Relaxed structures: Fm-3m Au(100) on P63/mmc CuScO2(10-10)

9 cells of Au(100) on 2 of CuScO2(10-10), with [01-3] along [1-210]; the film is strained by +0.9% and −4.8% in the plane and +3.0% along its normal. The learned potential PET-MAD placed the film on the substrate, for up to three pairs of terminations. DFT then relaxed up to 6 Å on each side of the interface, with the rest of the substrate held and the rest of the film rigid, and the same atoms of each slab alone.

The strained slab of Fm-3m Au(100) alone (Au54), relaxed in r2SCAN+rVV10:
54
Lattice="-6.4243 0 0 -3.2121 -11.3781 0 0 0 24" pbc="T T F"
Au -4.219 -10.307 6.728
Au -6.717 -9.042 6.728
Au -2.792 -7.78 6.728
Au -5.29 -6.515 6.728
Au -7.789 -5.252 6.727
Au -3.862 -3.986 6.726
Au -6.36 -2.722 6.727
Au -2.435 -1.458 6.727
Au -4.933 -0.193 6.727
Au -6.185 -10.94 8.821
Au -8.683 -9.675 8.822
Au -4.757 -8.411 8.823
Au -7.256 -7.146 8.822
Au -3.33 -5.882 8.821
Au -5.828 -4.617 8.821
Au -1.902 -3.354 8.82
Au -4.4 -2.09 8.821
Au -0.474 -0.826 8.821
Au -4.221 -10.306 10.937
Au -6.719 -9.041 10.937
Au -2.794 -7.777 10.937
Au -5.292 -6.512 10.937
Au -7.79 -5.248 10.937
Au -3.864 -3.984 10.937
Au -6.363 -2.72 10.937
Au -2.437 -1.456 10.937
Au -4.935 -0.192 10.937
Au -6.185 -10.937 13.059
Au -8.683 -9.673 13.059
Au -4.757 -8.409 13.059
Au -7.255 -7.144 13.059
Au -3.33 -5.88 13.059
Au -5.828 -4.616 13.059
Au -1.902 -3.352 13.059
Au -4.4 -2.087 13.059
Au -0.474 -0.823 13.059
Au -4.23 -10.313 15.192
Au -6.729 -9.049 15.192
Au -2.803 -7.785 15.192
Au -5.301 -6.52 15.192
Au -7.799 -5.256 15.192
Au -3.873 -3.992 15.192
Au -6.372 -2.728 15.192
Au -2.446 -1.463 15.192
Au -4.944 -0.199 15.192
Au -6.191 -10.945 17.314
Au -8.689 -9.681 17.314
Au -4.763 -8.417 17.314
Au -7.262 -7.152 17.314
Au -3.336 -5.888 17.314
Au -5.834 -4.624 17.314
Au -1.908 -3.36 17.314
Au -4.407 -2.095 17.314
Au -0.48 -0.831 17.314
